Relaxed structures from a DFT study of an adlayer of CH3O on Ni/Si-terminated NiSi(111)

They can include metastable forms and reference structures, such as a clean host or a free molecule. Learned potentials proposed many of the starting structures, and made any amorphous part.

A slab (C10H30Ni42O10Si48), relaxed in rev-vdW-DF2 with the first 51 atoms held:
140
Lattice="12.2077 0 0 -3.6401 9.4845 0 0 0 25" pbc="T T F"
Si 10.925 0.632 6
Si 5.643 3.794 6
Si 0.36 6.955 6
Ni 10.224 2.833 6.214
Ni 4.942 5.995 6.214
Ni -0.341 9.156 6.214
Si 5.426 0.475 6.349
Si 0.144 3.637 6.349
Si 7.069 6.798 6.349
Si 1.746 1.488 6.425
Si 8.671 4.65 6.425
Si 3.389 7.811 6.425
Ni 3.874 2.291 6.56
Ni -1.409 5.453 6.56
Ni 5.516 8.614 6.56
Si 8.455 1.331 6.774
Si 3.172 4.492 6.774
Si -2.11 7.654 6.774
Ni 6.365 2.25 7.511
Ni 1.083 5.412 7.511
Ni 8.008 8.573 7.511
Ni -0.119 1.743 7.78
Ni 6.806 4.905 7.78
Ni 1.523 8.066 7.78
Si 9.998 2.662 8.517
Si 4.716 5.824 8.517
Si -0.567 8.985 8.517
Ni 2.372 1.702 8.731
Ni 9.297 4.863 8.731
Ni 4.015 8.025 8.731
Si 6.102 0.357 8.942
Si 4.499 2.505 8.866
Si 0.82 3.518 8.942
Si -0.783 5.667 8.866
Si 7.745 6.68 8.942
Si 6.142 8.828 8.866
Ni 8.229 1.16 9.077
Ni 2.947 4.321 9.077
Ni -2.336 7.483 9.077
Si 0.603 0.2 9.291
Si 7.528 3.361 9.291
Si 2.246 6.522 9.291
Ni 10.721 1.119 10.028
Ni 5.438 4.28 10.028
Ni 0.156 7.441 10.028
Ni 4.236 0.612 10.296
Ni -1.046 3.773 10.296
Ni 5.879 6.934 10.296
Si 2.147 1.531 11.033
Si 9.072 4.692 11.033
Si 3.789 7.854 11.033
Ni 6.739 0.59 11.244
Ni 8.38 6.933 11.166
Ni 1.449 3.752 11.255
Si 5.187 2.397 11.38
Si -0.072 5.552 11.421
Ni 0.423 0.008 11.541
Si 3.588 4.507 11.463
Si -1.693 7.685 11.451
Si 6.813 8.716 11.467
Si 8.893 1.299 11.555
Ni 7.352 3.187 11.597
Ni 2.083 6.32 11.553
Si -0.296 2.227 11.707
Si 6.642 5.399 11.702
Si 1.359 8.547 11.688
Ni 9.709 3.143 12.638
Ni 3.338 2.538 12.83
Ni -1.931 5.712 12.785
Ni 4.442 6.215 12.793
Ni -0.901 9.419 12.788
Ni 5.043 8.849 13.025
Si 6.54 0.063 13.543
Ni 5.862 2.334 13.522
Si 8.277 6.551 13.458
Si 1.253 3.293 13.582
Ni 0.606 5.569 13.608
Ni 7.625 8.718 13.598
Ni -0.64 1.835 13.808
Ni 6.512 4.935 13.798
Ni 1.05 8.142 13.792
Si 7.96 2.98 14.097
Si 4.409 4.109 14.091
Si 2.639 6.626 14.124
Si -0.995 7.276 14.095
Si 1 0.363 14.217
Si -1.084 4.08 14.213
Si 4.262 0.91 14.269
Si 5.976 7.16 14.315
Si 9.842 0.65 14.701
O 8.529 1.764 15.323
O 7.81 4.245 15.272
O 4.093 4.111 15.737
O -1.464 7.386 15.698
O 1.147 0.745 15.833
O -1.456 4.014 15.848
O 3.045 6.755 15.755
O 3.97 0.765 15.903
H 9.371 5.84 15.944
O 6.108 6.864 15.932
H 7.411 0.135 16.008
H 6.646 1.74 16.135
H 2.501 2.832 16.184
H 2.116 4.577 16.166
H 8.715 7.489 16.19
O 10.165 0.167 16.293
C 7.58 1.194 16.258
C -2.612 6.84 16.337
C 2.884 3.838 16.428
H 1.181 7.512 16.38
C 7.534 4.215 16.674
H -0.126 5.366 16.733
C 2.171 7.218 16.773
H 6.528 3.809 16.868
C -0.591 4.383 16.913
H 4.947 2.267 16.976
H 0.202 3.627 17.049
H 7.562 5.248 17.038
C 1.428 0.268 17.133
C 4.531 1.256 17.102
H 11.5 1.532 17.116
H -1.305 9.138 17.143
H 8.308 3.623 17.186
C 5.497 7.063 17.186
H 4.893 7.979 17.203
C 10.523 1.077 17.325
H 7.967 1.291 17.279
H 2.623 8.091 17.274
H 9.802 1.904 17.434
H 4.862 6.197 17.429
H -2.392 6.764 17.415
H 5.313 0.572 17.471
H 3.089 3.9 17.51
H 2.036 6.426 17.53
H -3.059 9.163 17.515
H 1.56 1.143 17.791
H -1.191 4.433 17.836
H 3.741 1.304 17.865
H 6.297 7.165 17.941
H 10.571 0.516 18.273

A slab (C10H30Ni42O10Si48), relaxed in rev-vdW-DF2 with the first 51 atoms held:
140
Lattice="12.2077 0 0 -3.6401 9.4845 0 0 0 25" pbc="T T F"
Si 10.925 0.632 6
Si 5.643 3.794 6
Si 0.36 6.955 6
Ni 10.224 2.833 6.214
Ni 4.942 5.995 6.214
Ni -0.341 9.156 6.214
Si 5.426 0.475 6.349
Si 0.144 3.637 6.349
Si 7.069 6.798 6.349
Si 1.746 1.488 6.425
Si 8.671 4.65 6.425
Si 3.389 7.811 6.425
Ni 3.874 2.291 6.56
Ni -1.409 5.453 6.56
Ni 5.516 8.614 6.56
Si 8.455 1.331 6.774
Si 3.172 4.492 6.774
Si -2.11 7.654 6.774
Ni 6.365 2.25 7.511
Ni 1.083 5.412 7.511
Ni 8.008 8.573 7.511
Ni -0.119 1.743 7.78
Ni 6.806 4.905 7.78
Ni 1.523 8.066 7.78
Si 9.998 2.662 8.517
Si 4.716 5.824 8.517
Si -0.567 8.985 8.517
Ni 2.372 1.702 8.731
Ni 9.297 4.863 8.731
Ni 4.015 8.025 8.731
Si 6.102 0.357 8.942
Si 4.499 2.505 8.866
Si 0.82 3.518 8.942
Si -0.783 5.667 8.866
Si 7.745 6.68 8.942
Si 6.142 8.828 8.866
Ni 8.229 1.16 9.077
Ni 2.947 4.321 9.077
Ni -2.336 7.483 9.077
Si 0.603 0.2 9.291
Si 7.528 3.361 9.291
Si 2.246 6.522 9.291
Ni 10.721 1.119 10.028
Ni 5.438 4.28 10.028
Ni 0.156 7.441 10.028
Ni 4.236 0.612 10.296
Ni -1.046 3.773 10.296
Ni 5.879 6.934 10.296
Si 2.147 1.531 11.033
Si 9.072 4.692 11.033
Si 3.789 7.854 11.033
Ni 1.462 3.749 11.191
Ni 8.361 6.945 11.164
Ni 6.749 0.596 11.25
Si 5.186 2.4 11.389
Si 3.589 4.521 11.444
Si -0.073 5.538 11.449
Si -1.718 7.681 11.407
Si 6.785 8.732 11.431
Si 8.895 1.331 11.542
Ni 0.399 0.051 11.6
Ni 7.357 3.189 11.6
Ni 2.068 6.32 11.566
Si 6.625 5.394 11.702
Si 1.375 8.551 11.684
Si -0.305 2.255 11.774
Ni 9.734 3.152 12.668
Ni -0.867 9.422 12.688
Ni 3.316 2.577 12.818
Ni -1.949 5.718 12.805
Ni 4.414 6.223 12.804
Ni 5.023 8.889 13.008
Si 8.214 6.518 13.43
Ni 5.853 2.37 13.54
Si 1.288 3.462 13.513
Si 6.535 0.113 13.558
Ni 7.516 8.692 13.568
Ni 0.566 5.652 13.688
Ni 6.474 4.928 13.796
Ni 1.086 8.197 13.805
Ni -0.573 1.854 13.91
Si -0.945 7.365 13.925
Si 7.966 3.031 14.102
Si 4.377 4.125 14.11
Si 2.64 6.66 14.146
Si -2.662 9.451 14.126
Si 4.212 0.954 14.237
Si -1.091 4.097 14.271
Si 5.926 7.159 14.309
Si 9.85 0.689 14.759
O 7.847 4.31 15.267
O -1.902 8.065 15.267
O 0.974 1.146 15.367
O 8.524 1.812 15.363
O 4.074 4.133 15.761
O 3.038 6.779 15.786
O 3.822 0.822 15.865
H 6.553 1.677 15.928
O -1.462 4.099 15.921
H 9.634 6.199 15.937
O 6.104 6.872 15.931
H 7.504 0.19 16.2
H 2.466 2.882 16.182
H 2.105 4.63 16.201
C -2.634 7.257 16.229
H 8.519 7.568 16.233
O 10.166 0.165 16.348
C 7.518 1.288 16.266
C 2.861 3.874 16.449
H 1.24 7.686 16.383
H -0.129 5.551 16.627
C 7.639 4.305 16.677
C 0.942 0.857 16.766
C 2.177 7.267 16.797
H 6.647 3.896 16.93
H 0.165 0.122 16.991
H 4.882 2.234 16.985
C -0.649 4.634 16.952
H 7.679 5.347 17.021
H 1.923 0.472 17.072
C 4.446 1.227 17.068
H 8.443 3.729 17.161
C 5.474 7.017 17.18
H -2.169 7.417 17.213
H 4.849 7.92 17.218
H 7.731 1.621 17.286
H 0.724 1.794 17.299
H 0.111 3.9 17.273
H 5.224 0.506 17.369
H 4.848 6.137 17.392
H 2.693 8.06 17.366
H 10.011 1.933 17.47
H 3.067 3.913 17.533
H 1.926 6.456 17.504
C 10.068 0.837 17.592
H -1.292 4.872 17.816
H 3.682 1.249 17.863
H 6.26 7.111 17.951
H 9.191 0.483 18.159
H 10.954 0.605 18.202

A slab (C12H36Ni42O12Si48), relaxed in rev-vdW-DF2 with the first 51 atoms held:
150
Lattice="12.2077 0 0 -3.6401 9.4845 0 0 0 25" pbc="T T F"
Si 10.925 0.632 6
Si 5.643 3.794 6
Si 0.36 6.955 6
Ni 10.224 2.833 6.214
Ni 4.942 5.995 6.214
Ni -0.341 9.156 6.214
Si 5.426 0.475 6.349
Si 0.144 3.637 6.349
Si 7.069 6.798 6.349
Si 1.746 1.488 6.425
Si 8.671 4.65 6.425
Si 3.389 7.811 6.425
Ni 3.874 2.291 6.56
Ni -1.409 5.453 6.56
Ni 5.516 8.614 6.56
Si 8.455 1.331 6.774
Si 3.172 4.492 6.774
Si -2.11 7.654 6.774
Ni 6.365 2.25 7.511
Ni 1.083 5.412 7.511
Ni 8.008 8.573 7.511
Ni -0.119 1.743 7.78
Ni 6.806 4.905 7.78
Ni 1.523 8.066 7.78
Si 9.998 2.662 8.517
Si 4.716 5.824 8.517
Si -0.567 8.985 8.517
Ni 2.372 1.702 8.731
Ni 9.297 4.863 8.731
Ni 4.015 8.025 8.731
Si 6.102 0.357 8.942
Si 4.499 2.505 8.866
Si 0.82 3.518 8.942
Si -0.783 5.667 8.866
Si 7.745 6.68 8.942
Si 6.142 8.828 8.866
Ni 8.229 1.16 9.077
Ni 2.947 4.321 9.077
Ni -2.336 7.483 9.077
Si 0.603 0.2 9.291
Si 7.528 3.361 9.291
Si 2.246 6.522 9.291
Ni 10.721 1.119 10.028
Ni 5.438 4.28 10.028
Ni 0.156 7.441 10.028
Ni 4.236 0.612 10.296
Ni -1.046 3.773 10.296
Ni 5.879 6.934 10.296
Si 2.147 1.531 11.033
Si 9.072 4.692 11.033
Si 3.789 7.854 11.033
Ni 1.455 3.738 11.156
Ni 6.701 0.547 11.322
Ni 8.366 6.881 11.286
Si 5.143 2.372 11.443
Si -0.171 5.545 11.433
Si 6.813 8.711 11.414
Si 8.868 1.291 11.5
Ni 7.325 3.092 11.533
Si 3.598 4.444 11.503
Ni 2.026 6.251 11.524
Si -1.692 7.636 11.539
Ni 0.407 0.012 11.606
Si -0.287 2.227 11.699
Si 6.646 5.36 11.722
Si 1.321 8.517 11.734
Ni 9.771 3.126 12.536
Ni 4.511 6.28 12.522
Ni -0.834 9.462 12.627
Ni 3.301 2.585 12.936
Ni 4.957 8.922 12.916
Ni -2 5.773 12.976
Si 1.229 3.382 13.436
Ni 7.484 8.585 13.54
Ni 5.839 2.239 13.55
Ni 0.5 5.521 13.56
Ni -0.645 1.784 13.78
Si 7.9 3.301 13.807
Ni 6.308 4.851 13.818
Si 2.63 6.476 13.77
Ni 1.002 7.992 13.83
Si 8.192 6.328 13.981
Si -2.632 9.374 14.043
Si 2.928 9.393 13.986
Si 5.825 7.141 14.235
Si 4.211 0.785 14.264
Si -1.11 3.998 14.281
Si 9.63 0.818 14.498
Si 4.348 3.944 14.478
Si -0.87 6.998 14.716
O 8.481 2.244 15.138
O 3.176 5.378 15.084
O 0.623 1.108 15.219
O -1.977 8.302 15.334
O 8.372 6.371 15.675
O 3.216 9.338 15.662
H 2.366 2.099 15.821
O 5.425 6.863 15.845
O 3.84 0.478 15.888
O -1.382 3.633 15.908
H 1.311 5.532 15.978
O 9.788 0.23 16.068
C 1.331 1.945 16.132
O 4.381 3.346 16.065
H 0.804 2.899 16.163
C 2.32 5.195 16.237
H 6.789 2.598 16.267
H 8.913 4.495 16.301
O -0.672 6.365 16.274
C 7.815 2.249 16.43
H 1.803 8.008 16.39
H 2.308 4.137 16.495
H 7.173 4.881 16.47
C 8.196 5.286 16.54
H 3.507 7.464 16.456
C 2.843 8.328 16.564
H 8.65 8.766 16.576
C -2.538 8.394 16.671
H 7.799 1.229 16.808
H 11.317 1.339 16.918
H 6.98 7.623 17
C 4.331 0.916 17.139
H 5.333 1.35 17.064
H 1.311 1.497 17.139
H 8.361 2.918 17.104
H 4.825 5.08 17.119
H 2.731 5.771 17.075
C 5.948 7.275 17.095
H -2.552 7.406 17.12
C 10.411 0.795 17.198
C -1.008 3.972 17.231
H -1.913 9.085 17.249
C 4.736 4 17.267
H 0.011 4.37 17.298
H -0.086 7.995 17.433
C -0.23 6.913 17.497
H 5.324 8.073 17.52
H 3.646 1.657 17.579
H 5.696 3.613 17.648
H 8.365 5.625 17.581
H 2.93 8.721 17.594
H 9.739 1.48 17.738
H -1.696 4.715 17.652
H 4.378 0.056 17.825
H -1.062 3.064 17.848
H 5.933 6.415 17.785
H 0.726 6.456 17.799
H 7.043 9.472 17.898
H 3.971 3.807 18.041
H -0.963 6.706 18.297

A slab (C12H36Ni42O12Si48), relaxed in rev-vdW-DF2 with the first 51 atoms held:
150
Lattice="12.2077 0 0 -3.6401 9.4845 0 0 0 25" pbc="T T F"
Si 10.925 0.632 6
Si 5.643 3.794 6
Si 0.36 6.955 6
Ni 10.224 2.833 6.214
Ni 4.942 5.995 6.214
Ni -0.341 9.156 6.214
Si 5.426 0.475 6.349
Si 0.144 3.637 6.349
Si 7.069 6.798 6.349
Si 1.746 1.488 6.425
Si 8.671 4.65 6.425
Si 3.389 7.811 6.425
Ni 3.874 2.291 6.56
Ni -1.409 5.453 6.56
Ni 5.516 8.614 6.56
Si 8.455 1.331 6.774
Si 3.172 4.492 6.774
Si -2.11 7.654 6.774
Ni 6.365 2.25 7.511
Ni 1.083 5.412 7.511
Ni 8.008 8.573 7.511
Ni -0.119 1.743 7.78
Ni 6.806 4.905 7.78
Ni 1.523 8.066 7.78
Si 9.998 2.662 8.517
Si 4.716 5.824 8.517
Si -0.567 8.985 8.517
Ni 2.372 1.702 8.731
Ni 9.297 4.863 8.731
Ni 4.015 8.025 8.731
Si 6.102 0.357 8.942
Si 4.499 2.505 8.866
Si 0.82 3.518 8.942
Si -0.783 5.667 8.866
Si 7.745 6.68 8.942
Si 6.142 8.828 8.866
Ni 8.229 1.16 9.077
Ni 2.947 4.321 9.077
Ni -2.336 7.483 9.077
Si 0.603 0.2 9.291
Si 7.528 3.361 9.291
Si 2.246 6.522 9.291
Ni 10.721 1.119 10.028
Ni 5.438 4.28 10.028
Ni 0.156 7.441 10.028
Ni 4.236 0.612 10.296
Ni -1.046 3.773 10.296
Ni 5.879 6.934 10.296
Si 2.147 1.531 11.033
Si 9.072 4.692 11.033
Si 3.789 7.854 11.033
Ni 6.716 0.516 11.129
Ni 1.447 3.724 11.272
Ni 8.315 6.878 11.264
Si -0.148 5.556 11.389
Si 8.845 1.251 11.515
Ni 7.328 3.072 11.512
Ni 2.058 6.261 11.531
Si -1.737 7.654 11.475
Si 5.144 2.36 11.573
Si 3.634 4.422 11.568
Si 6.78 8.688 11.553
Ni -3.246 9.445 11.57
Si -0.285 2.186 11.67
Si 1.367 8.541 11.731
Si 6.621 5.348 11.759
Ni 9.812 3.127 12.437
Ni 4.533 6.315 12.507
Ni -0.806 9.4 12.748
Ni -2.074 5.738 12.848
Ni 3.29 2.584 13.07
Ni 4.966 9.009 13.097
Ni 6.434 1.555 13.317
Si 1.117 3.218 13.537
Ni 0.521 5.504 13.496
Si 8.011 3.37 13.722
Ni 7.549 8.616 13.717
Ni 11.519 1.759 13.783
Si 2.664 6.497 13.761
Ni 6.32 4.826 13.858
Ni 1.107 8.044 13.874
Si 0.99 0.298 14.048
Si -0.96 7.234 14.078
Si -1.137 4.035 14.166
Si 5.867 7.128 14.197
Si 4.429 0.877 14.308
Si 8.289 6.276 14.255
Si 3.111 9.067 14.444
Si 9.7 0.841 14.747
Si 3.532 3.739 14.972
O 8.564 2.363 15.121
O 3.017 5.482 15.196
O 5.146 3.956 15.441
O 1.494 0.443 15.652
O -1.515 7.278 15.665
O -1.383 4.37 15.78
O 5.393 6.83 15.771
O 8.221 5.739 15.875
O 4.488 1.005 15.985
H 6.678 2.186 15.996
O 3.551 9.094 16.078
H 0.985 2.543 16.181
C 7.702 2.445 16.285
O 9.936 0.507 16.362
O 2.891 3.3 16.437
H 1.718 6.511 16.422
H 8.457 8.842 16.401
C 2.717 6.08 16.491
H 0.279 7.849 16.521
H 11.131 2.507 16.632
H 7.768 3.474 16.642
H 1.047 4.26 16.63
C 0.672 0.053 16.734
H 3.473 6.841 16.664
C -0.595 7.213 16.732
C 1.527 3.281 16.784
C 5.433 4.22 16.828
H 6.878 7.81 16.832
C 10.763 3.508 16.888
H 6.4 4.72 16.858
H -0.258 6.173 16.884
H 8.06 1.751 17.038
C 5.935 7.283 16.987
H 2.764 1.156 17.135
H 0.184 0.931 17.185
C 3.825 0.957 17.236
H 9.729 3.429 17.247
H 9.788 5.686 17.226
C 8.751 6.015 17.153
H 1.903 8.523 17.221
H 4.682 4.868 17.283
H 2.755 5.305 17.258
C 2.861 9.046 17.302
H 5.465 3.273 17.385
H 8.704 7.081 17.411
H 5.221 7.962 17.46
H -2.348 9.056 17.505
H 6.308 0.576 17.684
H -0.839 3.926 17.712
H 6.106 6.437 17.667
H -1.078 7.566 17.657
H 0.317 9.459 17.707
C 9.844 0.618 17.754
H 4.267 1.716 17.899
H 1.45 3.004 17.851
H 8.15 5.459 17.898
H 3.473 8.508 18.048
H 8.842 0.36 18.129
H 10.086 1.63 18.109
H 6.922 9.408 18.223

A slab (C12H36Ni42O12Si48), relaxed in rev-vdW-DF2 with the first 51 atoms held:
150
Lattice="12.2077 0 0 -3.6401 9.4845 0 0 0 25" pbc="T T F"
Si 10.925 0.632 6
Si 5.643 3.794 6
Si 0.36 6.955 6
Ni 10.224 2.833 6.214
Ni 4.942 5.995 6.214
Ni -0.341 9.156 6.214
Si 5.426 0.475 6.349
Si 0.144 3.637 6.349
Si 7.069 6.798 6.349
Si 1.746 1.488 6.425
Si 8.671 4.65 6.425
Si 3.389 7.811 6.425
Ni 3.874 2.291 6.56
Ni -1.409 5.453 6.56
Ni 5.516 8.614 6.56
Si 8.455 1.331 6.774
Si 3.172 4.492 6.774
Si -2.11 7.654 6.774
Ni 6.365 2.25 7.511
Ni 1.083 5.412 7.511
Ni 8.008 8.573 7.511
Ni -0.119 1.743 7.78
Ni 6.806 4.905 7.78
Ni 1.523 8.066 7.78
Si 9.998 2.662 8.517
Si 4.716 5.824 8.517
Si -0.567 8.985 8.517
Ni 2.372 1.702 8.731
Ni 9.297 4.863 8.731
Ni 4.015 8.025 8.731
Si 6.102 0.357 8.942
Si 4.499 2.505 8.866
Si 0.82 3.518 8.942
Si -0.783 5.667 8.866
Si 7.745 6.68 8.942
Si 6.142 8.828 8.866
Ni 8.229 1.16 9.077
Ni 2.947 4.321 9.077
Ni -2.336 7.483 9.077
Si 0.603 0.2 9.291
Si 7.528 3.361 9.291
Si 2.246 6.522 9.291
Ni 10.721 1.119 10.028
Ni 5.438 4.28 10.028
Ni 0.156 7.441 10.028
Ni 4.236 0.612 10.296
Ni -1.046 3.773 10.296
Ni 5.879 6.934 10.296
Si 2.147 1.531 11.033
Si 9.072 4.692 11.033
Si 3.789 7.854 11.033
Ni 1.465 3.737 11.146
Ni 6.698 0.557 11.299
Ni 8.369 6.892 11.28
Si -0.161 5.544 11.414
Si 6.829 8.719 11.381
Si 8.854 1.302 11.492
Si 5.153 2.376 11.459
Si 3.606 4.446 11.505
Ni 2.03 6.256 11.516
Si -1.686 7.652 11.526
Ni 0.417 0.012 11.612
Ni 7.332 3.118 11.557
Si -0.287 2.236 11.693
Si 6.661 5.371 11.717
Si 1.327 8.528 11.733
Ni 4.512 6.281 12.514
Ni -0.832 9.473 12.645
Ni 9.716 3.095 12.654
Ni 4.971 8.852 12.846
Ni -1.999 5.777 12.921
Ni 3.316 2.605 12.952
Si 1.254 3.446 13.435
Ni 0.5 5.59 13.538
Ni 7.56 8.434 13.48
Ni 5.848 2.239 13.581
Ni -0.539 1.876 13.788
Ni 6.274 4.821 13.786
Si 2.637 6.516 13.753
Ni 1.024 8.053 13.837
Si 7.859 3.239 13.998
Si 8.212 6.132 14.04
Si -2.636 9.395 14.045
Si 2.978 9.463 14.007
Si 9.823 0.683 14.219
Si 4.204 0.819 14.286
Si -1.092 4.079 14.278
Si 5.852 7.093 14.254
Si 4.322 3.979 14.517
Si -0.851 7.059 14.704
O 3.152 5.423 15.079
O 0.579 1.078 15.267
O -2.025 8.291 15.328
O 8.376 2.824 15.541
O 8.725 5.872 15.644
H 2.225 2.269 15.744
O 3.267 9.293 15.673
O 9.686 0.386 15.845
O 3.807 0.533 15.903
O -1.205 3.743 15.898
O 5.378 6.95 15.855
H 1.282 5.686 15.955
O 4.322 3.422 16.115
C 1.312 1.871 16.199
C 2.238 5.213 16.189
H 6.466 2.652 16.326
H 2.095 4.143 16.329
O -0.524 6.521 16.268
H 1.665 8.109 16.265
H 8.366 8.353 16.312
H 0.649 2.678 16.513
H 6.989 5.068 16.47
H 3.291 7.4 16.473
C 2.712 8.327 16.528
C 7.505 2.433 16.599
C -2.783 8.235 16.567
H 7.604 1.356 16.76
C 7.982 5.442 16.761
H 9.939 2.101 16.938
C 10.173 1.039 16.994
H -2.616 7.27 17.032
H 11.262 0.913 17.091
H 1.595 1.27 17.074
H 5.301 1.383 17.093
H 2.676 5.651 17.093
C 5.684 7.545 17.099
H 6.711 7.923 17.141
C 4.291 0.97 17.16
C -1.025 4.154 17.23
H 4.789 5.158 17.166
H -2.442 9.042 17.222
C 4.619 4.088 17.328
H 8.532 4.638 17.259
H 5.005 8.379 17.302
H -0.007 4.525 17.418
H 7.777 2.972 17.519
H -1.738 4.938 17.503
H 7.854 6.265 17.484
C -0.286 7.117 17.521
H -0.421 8.202 17.49
H 3.619 1.729 17.584
H 2.748 8.706 17.567
H 4.315 0.115 17.85
H 5.522 3.653 17.786
H 0.745 6.899 17.85
H 9.683 0.602 17.882
H -1.194 3.284 17.887
H 5.562 6.782 17.888
H 3.788 3.957 18.043
H -0.972 6.702 18.282

A slab (C12H36Ni42O12Si48), relaxed in rev-vdW-DF2 with the first 51 atoms held:
150
Lattice="12.2077 0 0 -3.6401 9.4845 0 0 0 25" pbc="T T F"
Si 10.925 0.632 6
Si 5.643 3.794 6
Si 0.36 6.955 6
Ni 10.224 2.833 6.214
Ni 4.942 5.995 6.214
Ni -0.341 9.156 6.214
Si 5.426 0.475 6.349
Si 0.144 3.637 6.349
Si 7.069 6.798 6.349
Si 1.746 1.488 6.425
Si 8.671 4.65 6.425
Si 3.389 7.811 6.425
Ni 3.874 2.291 6.56
Ni -1.409 5.453 6.56
Ni 5.516 8.614 6.56
Si 8.455 1.331 6.774
Si 3.172 4.492 6.774
Si -2.11 7.654 6.774
Ni 6.365 2.25 7.511
Ni 1.083 5.412 7.511
Ni 8.008 8.573 7.511
Ni -0.119 1.743 7.78
Ni 6.806 4.905 7.78
Ni 1.523 8.066 7.78
Si 9.998 2.662 8.517
Si 4.716 5.824 8.517
Si -0.567 8.985 8.517
Ni 2.372 1.702 8.731
Ni 9.297 4.863 8.731
Ni 4.015 8.025 8.731
Si 6.102 0.357 8.942
Si 4.499 2.505 8.866
Si 0.82 3.518 8.942
Si -0.783 5.667 8.866
Si 7.745 6.68 8.942
Si 6.142 8.828 8.866
Ni 8.229 1.16 9.077
Ni 2.947 4.321 9.077
Ni -2.336 7.483 9.077
Si 0.603 0.2 9.291
Si 7.528 3.361 9.291
Si 2.246 6.522 9.291
Ni 10.721 1.119 10.028
Ni 5.438 4.28 10.028
Ni 0.156 7.441 10.028
Ni 4.236 0.612 10.296
Ni -1.046 3.773 10.296
Ni 5.879 6.934 10.296
Si 2.147 1.531 11.033
Si 9.072 4.692 11.033
Si 3.789 7.854 11.033
Ni 6.698 0.55 11.311
Ni 1.415 3.712 11.311
Ni 8.34 6.874 11.311
Si 5.13 2.377 11.432
Si -0.152 5.538 11.432
Si 6.773 8.7 11.432
Si 8.87 1.283 11.52
Ni 7.319 3.087 11.521
Si 3.587 4.445 11.519
Ni 2.036 6.248 11.521
Si -1.696 7.606 11.519
Ni -3.246 9.41 11.521
Si -0.303 2.186 11.726
Si 6.622 5.347 11.726
Si 1.339 8.508 11.726
Ni 9.775 3.127 12.528
Ni 4.493 6.288 12.528
Ni -0.79 9.449 12.528
Ni 3.258 2.607 12.928
Ni -2.024 5.769 12.928
Ni 4.901 8.93 12.928
Ni 5.794 2.307 13.544
Ni 0.512 5.469 13.544
Ni 7.437 8.63 13.545
Si 0.965 0.178 13.785
Ni 11.544 1.694 13.825
Si 7.89 3.339 13.785
Ni 6.262 4.856 13.825
Si 2.607 6.501 13.785
Ni 0.979 8.017 13.825
Si 6.515 0.005 13.908
Si 1.232 3.166 13.909
Si 8.158 6.328 13.909
Si 4.165 0.832 14.244
Si -1.117 3.994 14.244
Si 5.808 7.155 14.244
Si 9.577 0.788 14.546
Si 4.295 3.949 14.545
Si -0.987 7.111 14.546
O 8.459 2.29 15.113
O 3.177 5.451 15.113
O -2.106 8.612 15.113
O 6.69 0.132 15.589
O 1.407 3.293 15.589
O 8.332 6.455 15.59
O 3.83 0.51 15.868
O 10.755 3.671 15.868
O 5.473 6.833 15.868
O 9.591 0.209 16.128
O 4.309 3.371 16.128
O -0.973 6.532 16.128
H 2.078 1.466 16.244
H 9.003 4.628 16.244
H 3.72 7.789 16.243
H 6.849 2.859 16.259
H 1.567 6.02 16.259
H 8.492 9.181 16.26
C 7.828 2.395 16.415
C 2.545 5.557 16.415
C -2.737 8.718 16.415
C 1.359 2.243 16.516
C 8.284 5.404 16.516
C 3.001 8.566 16.515
H 0.348 1.81 16.562
H 7.273 4.971 16.561
H 1.99 8.132 16.561
H 7.695 1.398 16.822
H 2.413 4.56 16.822
H -2.869 7.721 16.823
H 5.346 1.388 17.006
H 0.063 4.549 17.007
H 6.988 7.711 17.006
C 4.366 0.92 17.117
H 8.462 3.006 17.065
C -0.917 4.081 17.118
H 3.18 6.168 17.065
C 6.007 7.243 17.117
H -2.102 9.329 17.065
H 10.328 1.84 17.182
H 5.045 5.002 17.183
H -0.239 8.164 17.184
C 10.059 0.791 17.326
C 4.776 3.953 17.327
C -0.506 7.114 17.327
H 1.616 2.638 17.518
H 8.54 5.799 17.518
H 3.258 8.96 17.517
H 3.676 1.617 17.61
H -1.607 4.779 17.61
H 5.318 7.941 17.61
H 10.942 0.247 17.705
H 5.659 3.409 17.705
H 0.378 6.571 17.705
H 4.474 0.035 17.764
H -0.809 3.197 17.765
H 6.116 6.359 17.764
H 9.28 0.729 18.107
H 3.997 3.89 18.108
H -1.285 7.05 18.108
